Relaxed structures from a DFT study of these cases:
- an O vacancy near the interface of amorphous HfO2 on amorphous InGaZnO4
- an O vacancy with added H near the interface of amorphous HfO2 on amorphous InGaZnO4

They can include metastable forms and reference structures, such as a clean host or a free molecule. Learned potentials proposed many of the starting structures, and made any amorphous part.

A periodic cell (Ga20HHf40In20O159Zn20, charge +3), relaxed in r2SCAN:
260
Lattice="11 0 0 0 11 0 0 0 26.3517" pbc="T T T"
O 7.92 1.021 0.008
O 6.151 8.373 0.053
In 1.776 9.315 0.267
O 5.217 0.075 0.46
O 4.479 5.712 0.471
Ga 0.924 4.356 0.728
O 3.518 8.288 0.69
In 9.511 2.211 0.899
O 10.406 5.6 0.909
Zn 5.295 2.01 1.02
O 0.275 7.981 1.125
O 7.664 9.795 1.514
Zn 7.075 7.597 1.621
O 7.254 5.494 1.726
In 4.88 9.62 1.871
In 9.757 9.635 1.867
O 0.811 10.328 1.856
In 1.941 1.084 1.95
O 0.855 2.907 2.021
O 1.914 5.428 1.953
Zn 7.33 0.607 2.094
O 3.733 2.196 2.21
In 3.705 6.647 2.235
O 6.715 2.459 2.336
Ga 9.056 5.554 2.305
O 8.886 7.524 2.305
Ga 0.726 6.808 2.493
O 9.321 0.848 2.603
O 9.279 3.686 2.674
Zn 6.222 4.245 2.848
O 5.439 7.803 2.768
Zn 2.997 3.816 2.899
O 3.251 10.501 2.869
O 2.047 7.875 3.158
O 5.906 10.916 3.43
O 4.566 4.95 3.46
Ga 1.647 9.665 3.597
Zn 4.292 0.997 3.747
O 10.527 5.976 3.656
In 0.174 3.894 3.811
Zn 8.175 2.535 3.893
O 10.434 9.371 3.938
O 1.266 0.721 4.087
O 7.764 6.066 4.512
In 9.215 7.693 4.523
In 10.241 0.465 4.594
O 2.07 4.106 4.592
In 5.902 7.267 4.731
Ga 6.89 10.469 4.896
O 3.796 6.961 4.972
O 7.374 8.745 4.997
O 6.806 3.355 5.072
O 8.22 0.789 5.226
O 10.236 2.714 5.207
O 3.805 1.818 5.408
O 2.149 9.565 5.449
In 3.739 4.927 5.521
Ga 7.34 4.908 5.883
In 2.072 0.738 6.072
Zn 5.472 2.27 6.121
Ga 3.113 8.162 6.14
O 5.729 5.726 6.33
O 6.062 0.208 6.391
O 10.003 7.642 6.466
O 0.023 10.85 6.496
Zn 0.471 8.922 6.747
O 4.822 8.662 6.785
Ga 10.664 3.187 6.939
Ga 7.792 1.109 7.101
O 0.146 4.901 7.367
O 8.412 5.005 7.378
O 1.909 7.599 7.397
O 3.36 4.589 7.546
O 1.042 2.047 7.587
Ga 9.823 6.221 7.565
Ga 4.943 10.32 7.565
Zn 5.709 7.149 7.685
O 9.232 2.292 7.769
O 6.496 2.351 7.786
O 3.218 10.963 7.765
Zn 1.808 5.759 7.958
O 8.522 10.742 8.098
In 10.463 0.539 8.426
O 7.322 7.419 8.669
In 7.824 3.611 8.931
O 0.677 9.72 8.87
Zn 2.211 2.456 9
Ga 4.345 4.721 9.153
O 4.622 6.656 9.226
O 5.804 10.606 9.162
O 10.378 6.809 9.287
In 7.627 9.339 9.279
Ga 2.435 10.228 9.282
Zn 5.585 1.604 9.557
O 3.985 2.894 9.64
O 6.14 4.62 9.933
O 2.497 5.694 9.936
Ga 10.97 8.455 10.027
O 3.684 9.15 10.08
O 2.131 0.678 10.344
O 9.313 4.091 10.316
O 10.223 1.127 10.426
O 7.296 2.164 10.434
In 6.378 6.701 10.524
Ga 3.265 7.37 10.481
O 9.353 9.164 10.579
O 1.372 3.13 10.697
Ga 9.677 5.832 10.704
O 1.442 8.033 11.093
O 6.511 8.845 11.085
Ga 5.034 10.058 11.129
Ga 1.788 4.806 11.348
O 5.025 0.919 11.397
O 8.217 6.501 11.502
Zn 0.717 0.341 11.638
In 8.482 0.887 11.553
In 3.298 2.039 11.638
In 10.534 3.041 11.638
O 0.077 5.364 11.845
Zn 6.657 3.305 11.89
O 4.549 6.876 11.908
O 3.215 4.098 12.282
In 8.521 8.408 12.406
O 0.127 9.868 12.655
Ga 4.345 5.361 12.907
O 4.406 9.718 12.877
O 7.915 10.469 12.9
O 10.421 1.422 12.989
Ga 1.004 8.282 12.96
O 2.251 1.082 13.227
O 7.626 2.131 13.163
O 5.899 4.412 13.204
O 2.034 6.639 13.382
O 10.34 7.452 13.398
O 0.603 3.741 13.627
Zn 5.459 8.338 13.57
O 7.206 7.788 13.849
Zn 9.928 10.614 13.913
Hf 0.228 5.695 14.021
Zn 3.148 10.466 14.071
Hf 6.952 0.741 14.42
Hf 0.939 1.981 14.516
O 1.873 8.854 14.664
O 5.232 2.053 14.828
O 4.087 5.462 14.789
O 9.474 5.413 15.05
Zn 7.968 6.671 15.096
Hf 2.977 7.168 15.24
Hf 5.444 4.049 15.27
O 8.516 10.754 15.308
O 4.726 8.156 15.414
O 0.242 0.151 15.536
O 10.23 2.475 15.65
O 1.296 5.953 15.776
O 5.731 10.74 15.77
O 2.245 2.571 15.915
O 7.002 5.043 16.049
O 2.97 10.862 15.993
O 7.67 2.139 16.099
Hf 9.005 3.963 16.304
Hf 4.367 1.244 16.532
Hf 9.527 0.859 16.589
Hf 1.31 9.73 16.642
O 7.668 7.742 16.767
H 7.069 1.946 16.888
Hf 5.974 9.022 16.927
O 4.705 3.489 17.031
O 2.468 7.84 17.149
O 10.739 8.081 17.099
O 10.959 4.261 17.402
Hf 1.81 3.259 17.727
Hf 0.825 6.479 17.692
O 10.199 10.476 17.921
O 5.876 1.352 17.953
O 8.498 4.623 18.049
O 5.246 7.384 17.983
Hf 6.871 6.024 18.082
Hf 9.036 8.611 18.199
O 7.469 9.95 18.195
O 3.295 1.914 18.334
O 9.229 1.977 18.285
O 2.01 10.201 18.384
O 4.872 9.904 18.474
O 2.212 5.079 18.619
O 0.77 2.034 18.9
Hf 3.582 8.352 19.027
Hf 5.142 2.993 19.13
O 8.121 7.069 19.227
Hf 10.007 3.768 19.306
O 5.912 4.845 19.259
O 10.661 5.909 19.343
O 1.63 7.598 19.57
Hf 6.304 0.109 19.691
Hf 9.894 0.56 19.677
Hf 2.559 0.625 19.804
O 10.036 8.616 19.976
O 6.825 2.272 20.141
O 4.562 1.141 20.368
Hf 1.496 5.697 20.526
O 8.738 4.66 20.573
O 4.21 7.311 20.611
O 3.057 9.743 20.587
O 8.246 10.895 20.583
O 0.579 0.044 20.681
O 4.202 3.769 20.817
O 0.534 3.995 20.795
O 9.71 2.212 20.854
Hf 9.312 6.596 20.949
Hf 0.756 8.982 21.087
O 2.303 1.914 21.41
O 6.033 9.86 21.399
Hf 7.542 3.41 21.654
Hf 4.636 5.607 21.777
O 0.242 6.926 21.774
O 7.937 7.771 21.811
Hf 0.443 2.236 21.959
O 6.571 5.157 22.148
O 2.554 5.82 22.174
Hf 4.207 9.165 22.307
Hf 7.968 9.711 22.328
Hf 4.152 2.251 22.354
O 10.16 9.469 22.519
O 2.129 8.604 22.587
O 4.069 0.133 22.83
O 6.169 2.352 22.838
O 9.024 5.682 22.89
O 5.115 7.339 23.088
O 8.658 2.942 23.288
O 4.202 4.21 23.29
O 0.648 0.789 23.467
Hf 7.293 6.693 23.532
O 0.424 3.384 23.565
Hf 1.556 6.945 23.591
O 8.567 0.062 23.899
O 7.325 8.726 24.046
O 3.262 2.017 24.268
Hf 9.704 4.398 24.388
Hf 10.419 10.396 24.373
O 6.154 0.272 24.549
O 3.986 9.216 24.511
Hf 7.263 2.02 24.619
O 0.109 5.991 24.663
O 2.998 6.318 24.781
Hf 4.155 0.199 24.894
O 5.93 5.783 24.851
O 0.658 8.594 24.897
Hf 1.238 2.011 25.056
Hf 4.074 4.338 25.27
O 8.496 6.31 25.283
Hf 4.648 7.401 25.367
O 5.586 2.971 25.69
O 8.273 3.586 25.689
Hf 7.316 10.007 25.76
O 10.806 0.763 25.906
Hf 10.17 7.262 25.923
O 9.332 9.236 25.884
O 10.788 3.324 25.957
O 2.318 3.654 26.027
O 2.418 0.377 26.133
Zn 7.03 4.994 26.248

A periodic cell (Ga20HHf40In20O159Zn20, charge +1), relaxed in r2SCAN:
260
Lattice="11 0 0 0 11 0 0 0 26.3517" pbc="T T T"
O 7.894 1.034 0.017
O 6.097 8.394 0.071
In 1.747 9.329 0.242
O 5.202 0.079 0.448
O 4.411 5.716 0.457
Ga 0.896 4.361 0.723
O 3.466 8.281 0.68
In 9.509 2.2 0.888
O 10.398 5.617 0.906
Zn 5.263 2.022 0.995
O 0.237 7.989 1.114
O 7.634 9.792 1.523
Zn 7.015 7.535 1.599
O 7.205 5.453 1.705
In 4.856 9.589 1.833
O 0.764 10.321 1.837
In 1.899 1.064 1.934
In 9.714 9.611 1.853
O 0.803 2.878 1.998
O 1.871 5.4 1.975
Zn 7.294 0.607 2.074
O 3.694 2.162 2.189
In 3.663 6.618 2.239
O 6.681 2.442 2.317
Ga 9.013 5.535 2.26
O 8.829 7.491 2.282
Ga 0.669 6.789 2.466
O 9.288 0.853 2.609
O 9.248 3.677 2.648
O 5.395 7.775 2.772
O 3.214 10.461 2.831
Zn 2.964 3.783 2.879
Zn 6.205 4.215 2.882
O 1.996 7.849 3.132
O 4.526 4.887 3.448
O 5.859 10.886 3.39
O 10.48 5.955 3.644
Ga 1.617 9.635 3.577
Zn 4.238 0.949 3.72
In 0.128 3.872 3.798
Zn 8.17 2.48 3.864
O 10.374 9.321 3.912
O 1.243 0.647 4.087
O 7.699 6.021 4.492
In 9.163 7.638 4.511
In 10.21 0.406 4.582
O 2.022 4.028 4.571
In 5.83 7.228 4.748
Ga 6.85 10.408 4.835
O 3.716 6.858 4.909
O 6.773 3.295 5.02
O 7.331 8.688 4.966
O 8.177 0.715 5.194
O 10.195 2.646 5.168
O 3.748 1.746 5.389
O 2.105 9.472 5.429
In 3.68 4.84 5.525
Ga 7.285 4.849 5.847
In 2.042 0.633 6.09
Zn 5.431 2.185 6.063
Ga 3.036 8.039 6.099
O 5.993 0.108 6.325
O 5.665 5.641 6.294
O 9.939 7.548 6.463
O 10.977 10.751 6.468
O 4.783 8.505 6.706
Zn 0.427 8.814 6.752
Ga 10.626 3.064 6.919
Ga 7.748 0.992 7.063
O 0.096 4.783 7.335
O 8.351 4.924 7.346
O 1.851 7.443 7.35
O 3.306 4.497 7.537
Ga 4.904 10.168 7.49
O 0.998 1.935 7.581
Ga 9.793 6.112 7.559
O 6.45 2.243 7.708
O 9.179 2.18 7.728
Zn 5.578 6.991 7.714
O 3.178 10.773 7.734
Zn 1.75 5.623 8.031
O 8.472 10.596 8.019
In 10.409 0.387 8.406
O 7.208 7.281 8.668
O 0.658 9.571 8.797
In 7.739 3.52 8.853
Zn 2.075 2.26 9.108
O 5.79 10.435 9.063
Ga 4.19 4.564 9.224
O 4.529 6.465 9.24
In 7.597 9.194 9.229
O 10.371 6.678 9.273
Ga 2.418 10.039 9.291
Zn 5.539 1.412 9.457
O 3.954 2.705 9.561
O 6.104 4.484 9.986
O 2.399 5.418 10.016
Ga 10.956 8.338 9.994
O 3.688 8.94 10.033
O 9.403 3.979 10.127
H 10.091 3.287 10.187
O 2.155 0.506 10.31
O 10.092 1.009 10.342
O 7.224 2.068 10.312
Ga 3.178 7.153 10.521
O 9.344 9.061 10.518
In 6.338 6.583 10.556
O 1.26 2.775 10.836
Ga 9.765 5.689 10.759
O 1.435 7.959 11.049
O 6.54 8.763 11.09
Ga 4.981 9.857 11.123
O 5.058 0.709 11.311
In 8.378 0.744 11.399
O 8.249 6.386 11.429
Ga 1.635 4.418 11.492
Zn 0.591 0.775 11.575
In 3.361 1.866 11.568
Zn 6.492 3.249 11.73
O 0.143 5.421 11.902
O 4.531 6.72 11.864
O 3.339 3.947 12.127
In 8.56 8.35 12.37
O 0.372 10.069 12.583
O 4.33 9.487 12.845
Ga 4.335 5.233 12.908
Ga 1.057 8.399 12.913
O 7.57 2.006 12.969
O 8.172 10.446 12.968
O 5.917 4.309 13.195
O 2.546 1.085 13.321
O 10.56 1.592 13.284
In 9.276 3.374 13.296
O 2.067 6.75 13.436
O 10.394 7.57 13.352
O 1.125 3.936 13.717
Zn 5.571 8.37 13.669
O 7.279 7.714 13.82
Zn 10.092 10.674 13.859
Hf 0.32 5.778 14.03
Zn 3.214 10.392 14.084
Hf 1.258 2.118 14.454
Hf 7.244 0.863 14.658
O 1.888 8.874 14.713
O 4.178 5.499 14.77
O 5.54 2.204 15.173
Zn 8.198 6.836 15.166
Hf 5.657 4.209 15.33
Hf 3.031 7.181 15.265
O 8.783 10.785 15.417
O 9.855 5.824 15.485
O 4.788 8.175 15.467
O 0.493 0.249 15.576
O 8.342 2.316 15.657
O 7.35 5.091 15.733
O 5.904 10.754 15.731
O 1.475 5.903 15.847
O 2.711 2.55 15.91
O 10.966 2.725 16.031
O 3.166 10.74 16.027
Hf 9.179 4.136 16.359
Hf 9.843 1.055 16.553
Hf 4.395 1.216 16.571
Hf 1.363 9.737 16.628
O 7.62 7.797 16.809
Hf 5.969 9.07 16.968
O 10.777 8.195 17.133
O 2.494 7.886 17.175
O 5.372 4.285 17.357
Hf 1.673 3.29 17.532
O 10.904 4.489 17.595
Hf 0.804 6.533 17.677
O 10.125 10.574 17.931
O 5.809 1.474 18.021
O 8.334 4.614 18.063
O 5.205 7.47 18.067
Hf 6.703 6.008 18.201
Hf 8.998 8.673 18.2
O 9.322 2.106 18.26
O 3.382 2.223 18.301
O 7.412 9.968 18.295
O 2.038 10.293 18.375
O 4.825 10.039 18.456
O 2.158 5.08 18.612
O 0.89 2 18.803
Hf 3.535 8.496 19.043
Hf 5.162 3.192 19.157
O 8.096 7.11 19.222
Hf 9.908 3.889 19.37
O 10.626 6.032 19.415
O 1.63 7.663 19.589
Hf 6.252 0.23 19.676
Hf 9.822 0.625 19.659
Hf 2.535 0.797 19.733
O 5.847 5.211 19.771
O 9.997 8.71 19.993
O 6.801 2.446 20.154
O 4.523 1.242 20.375
Hf 1.464 5.716 20.491
O 8.184 0.021 20.615
O 8.668 4.788 20.613
O 2.96 9.876 20.603
O 0.511 0.144 20.669
O 4.235 7.564 20.683
O 9.676 2.296 20.83
O 4.113 3.82 20.81
O 0.49 4.027 20.806
Hf 9.287 6.724 20.96
Hf 0.763 9.075 21.069
O 2.259 1.964 21.421
O 5.994 9.96 21.417
Hf 4.7 5.692 21.649
Hf 7.512 3.515 21.707
O 0.234 7.002 21.788
O 7.871 7.847 21.831
Hf 0.396 2.263 21.955
O 2.596 5.935 22.085
Hf 4.124 2.315 22.338
O 6.555 5.196 22.317
Hf 4.179 9.204 22.278
Hf 7.902 9.79 22.324
O 10.111 9.54 22.524
O 2.093 8.687 22.601
O 4.027 0.195 22.835
O 6.159 2.388 22.85
O 9.017 5.763 22.913
O 5.117 7.396 23.104
O 4.192 4.271 23.237
O 8.677 2.979 23.274
O 0.625 0.821 23.473
Hf 1.541 6.988 23.531
O 0.414 3.419 23.564
Hf 7.271 6.75 23.577
O 8.539 0.162 23.897
O 7.316 8.8 24.072
O 3.264 2.098 24.289
Hf 9.689 4.45 24.386
Hf 10.382 10.434 24.363
O 6.129 0.304 24.547
O 3.957 9.252 24.512
Hf 7.29 2.015 24.588
O 0.109 6.029 24.654
O 2.969 6.329 24.74
Hf 4.129 0.233 24.871
O 5.908 5.838 24.889
O 0.622 8.633 24.881
Hf 1.216 2.052 25.048
Hf 4.031 4.352 25.208
O 8.48 6.334 25.31
Hf 4.596 7.412 25.35
O 5.589 3.039 25.706
O 8.262 3.594 25.665
Hf 7.267 10.03 25.779
O 10.779 0.804 25.91
O 10.76 3.353 25.945
Hf 10.151 7.292 25.898
O 9.303 9.275 25.884
O 2.286 3.682 26.021
O 2.388 0.398 26.115
Zn 6.912 4.887 26.25

A periodic cell (Ga20HHf40In20O159Zn20, charge +1), relaxed in r2SCAN:
260
Lattice="11 0 0 0 11 0 0 0 26.3517" pbc="T T T"
O 7.908 1.017 0.008
O 6.116 8.37 0.071
In 1.762 9.308 0.253
O 5.212 0.055 0.445
O 4.428 5.7 0.459
Ga 0.899 4.344 0.725
O 3.486 8.266 0.684
In 9.506 2.191 0.901
O 10.389 5.587 0.888
Zn 5.278 2.001 1.008
O 0.252 7.963 1.115
O 7.64 9.783 1.521
Zn 7.027 7.525 1.615
O 7.213 5.438 1.736
In 4.868 9.579 1.848
O 0.774 10.302 1.834
In 1.905 1.05 1.94
In 9.722 9.597 1.861
O 0.811 2.867 1.999
O 1.881 5.392 1.962
Zn 7.31 0.59 2.099
O 3.701 2.146 2.184
O 6.706 2.425 2.308
Ga 9.027 5.52 2.264
In 3.686 6.598 2.26
O 8.845 7.48 2.277
Ga 0.692 6.777 2.476
O 9.307 0.822 2.606
O 9.26 3.658 2.657
O 5.414 7.766 2.781
O 3.222 10.454 2.832
Zn 2.97 3.764 2.881
Zn 6.235 4.188 2.942
O 2.014 7.842 3.128
O 4.53 4.861 3.443
O 5.868 10.877 3.4
O 10.491 5.941 3.636
Ga 1.622 9.624 3.577
Zn 4.25 0.944 3.726
In 0.137 3.856 3.808
Zn 8.189 2.478 3.899
O 10.391 9.305 3.913
O 1.245 0.643 4.082
O 7.722 6.019 4.537
In 9.179 7.626 4.524
In 10.213 0.392 4.59
O 2.029 4.032 4.568
In 5.858 7.237 4.769
O 3.739 6.85 4.881
Ga 6.857 10.419 4.86
O 6.762 3.326 4.994
O 7.356 8.702 4.958
O 8.18 0.737 5.201
O 10.194 2.638 5.18
O 3.758 1.756 5.383
O 2.114 9.462 5.417
In 3.697 4.837 5.521
Ga 7.292 4.841 5.896
In 2.052 0.629 6.082
Zn 5.426 2.202 6.093
Ga 3.049 8.026 6.074
O 5.986 0.124 6.334
O 5.674 5.652 6.304
O 9.951 7.526 6.476
O 10.988 10.732 6.458
O 4.799 8.498 6.679
Zn 0.443 8.789 6.752
Ga 10.644 3.05 6.934
Ga 7.75 1.025 7.084
O 0.103 4.769 7.349
O 1.869 7.412 7.317
O 8.359 4.899 7.394
O 3.333 4.501 7.529
Ga 4.896 10.159 7.48
O 1.02 1.92 7.561
Ga 9.791 6.093 7.576
O 6.491 2.305 7.693
Zn 5.573 6.997 7.729
O 3.162 10.739 7.709
O 9.211 2.174 7.765
Zn 1.766 5.601 8.022
O 8.459 10.589 7.988
In 10.409 0.346 8.391
O 7.2 7.307 8.679
O 0.639 9.498 8.771
In 7.843 3.496 8.965
Zn 2.059 2.229 9.112
O 5.764 10.438 9.057
Ga 4.213 4.552 9.226
In 7.595 9.223 9.248
O 4.531 6.46 9.252
O 10.297 6.603 9.317
Ga 2.387 10.005 9.266
Zn 5.502 1.413 9.439
O 3.945 2.694 9.522
O 6.074 4.487 10.011
O 2.385 5.428 10.004
Ga 10.924 8.271 9.984
O 3.68 8.919 9.982
O 2.163 0.48 10.275
O 10.134 0.887 10.326
O 7.161 1.984 10.277
Ga 3.178 7.153 10.511
O 9.349 9.054 10.516
In 6.346 6.599 10.559
O 8.989 3.934 10.68
Ga 9.622 5.629 10.807
O 1.346 2.743 10.888
O 1.427 7.964 11.033
O 6.522 8.805 11.098
Ga 4.954 9.876 11.067
O 5.019 0.708 11.319
In 8.427 0.841 11.386
Zn 0.623 0.795 11.549
Ga 1.612 4.436 11.475
O 8.205 6.515 11.527
In 3.367 1.904 11.551
Zn 6.599 3.348 11.679
O 0.113 5.451 11.881
O 4.54 6.76 11.887
O 3.353 3.991 12.085
In 8.539 8.442 12.387
O 0.444 10.119 12.619
O 4.249 9.453 12.764
Ga 4.354 5.239 12.884
Ga 1.065 8.417 12.878
O 7.63 2.109 12.96
O 8.193 10.54 12.958
In 9.33 3.504 13.098
O 10.574 1.649 13.245
O 5.951 4.356 13.196
O 2.565 1.146 13.332
O 2.042 6.753 13.419
O 10.399 7.635 13.385
Zn 5.494 8.331 13.568
O 1.168 3.988 13.699
Zn 10.118 10.728 13.833
O 7.257 7.909 13.89
Hf 0.274 5.804 13.99
Zn 3.2 10.435 13.962
Hf 1.238 2.174 14.415
Hf 7.293 0.897 14.616
O 1.93 8.883 14.675
O 4.156 5.487 14.757
O 5.552 2.222 15.143
Zn 8.095 6.829 15.113
Hf 3.009 7.159 15.23
Hf 5.656 4.218 15.296
O 4.76 8.175 15.424
O 8.812 10.799 15.393
O 9.829 5.939 15.497
O 0.503 0.266 15.592
O 8.341 2.311 15.704
O 7.339 5.11 15.722
O 5.944 10.793 15.733
O 1.433 5.933 15.841
O 2.71 2.537 15.912
O 10.974 2.724 16.032
O 3.242 10.762 15.956
H 10.318 7.699 16.171
Hf 9.203 4.162 16.285
Hf 1.56 9.835 16.521
Hf 9.837 1.051 16.567
Hf 4.46 1.248 16.558
O 7.599 7.8 16.818
Hf 5.924 9.064 16.909
O 10.637 8.123 16.994
O 2.468 7.899 17.153
O 5.379 4.269 17.344
Hf 1.671 3.24 17.52
O 10.924 4.489 17.573
Hf 0.887 6.46 17.733
O 5.829 1.48 18.029
O 8.356 4.621 18.008
O 5.183 7.458 18.039
O 10.01 10.545 17.959
Hf 6.688 5.989 18.172
O 9.328 2.102 18.283
O 3.392 2.221 18.306
Hf 8.877 8.691 18.264
O 7.319 9.934 18.326
O 4.781 10.043 18.406
O 2.04 10.295 18.357
O 2.168 5.073 18.606
O 0.887 1.944 18.78
Hf 3.537 8.485 19.037
Hf 5.166 3.194 19.163
O 8.049 7.093 19.248
Hf 9.892 3.885 19.341
O 10.628 6.014 19.408
O 1.63 7.625 19.564
Hf 6.243 0.228 19.686
Hf 9.834 0.634 19.668
Hf 2.543 0.778 19.733
O 5.833 5.202 19.75
O 10.011 8.652 19.975
O 6.801 2.432 20.168
O 4.524 1.228 20.377
Hf 1.464 5.7 20.533
O 8.648 4.773 20.58
O 2.967 9.858 20.594
O 8.193 10.991 20.598
O 0.52 0.121 20.667
O 4.234 7.547 20.677
O 4.105 3.812 20.812
O 0.5 4.003 20.77
O 9.664 2.304 20.854
Hf 9.284 6.691 20.958
Hf 0.743 9.064 21.084
O 2.259 1.951 21.418
O 5.998 9.945 21.417
Hf 4.711 5.678 21.649
Hf 7.541 3.487 21.721
O 0.241 6.964 21.791
O 7.894 7.833 21.839
Hf 0.398 2.261 21.965
O 2.606 5.921 22.107
Hf 4.127 2.302 22.341
O 6.565 5.174 22.304
Hf 4.179 9.184 22.279
Hf 7.9 9.776 22.331
O 10.137 9.516 22.511
O 2.093 8.669 22.592
O 4.031 0.175 22.833
O 6.165 2.375 22.848
O 9.018 5.718 22.897
O 5.126 7.373 23.096
O 4.201 4.256 23.241
O 8.678 2.958 23.311
O 0.625 0.811 23.468
O 0.422 3.417 23.563
Hf 7.277 6.727 23.574
Hf 1.547 6.979 23.554
O 8.55 0.127 23.887
O 7.312 8.779 24.069
O 3.268 2.077 24.285
Hf 9.683 4.441 24.413
Hf 10.389 10.418 24.369
O 6.136 0.291 24.544
O 3.964 9.23 24.508
Hf 7.275 2.017 24.613
O 0.11 6.017 24.655
O 2.976 6.317 24.751
Hf 4.135 0.213 24.872
O 5.917 5.817 24.889
O 0.634 8.615 24.886
Hf 1.221 2.03 25.05
Hf 4.035 4.34 25.213
O 8.491 6.313 25.294
Hf 4.612 7.398 25.362
O 5.587 3.016 25.705
O 8.255 3.592 25.695
Hf 7.272 10.016 25.781
O 10.788 0.777 25.906
O 10.763 3.323 25.945
Hf 10.155 7.278 25.907
O 9.308 9.254 25.881
O 2.287 3.668 26.015
O 2.396 0.38 26.111
Zn 6.901 4.884 26.282
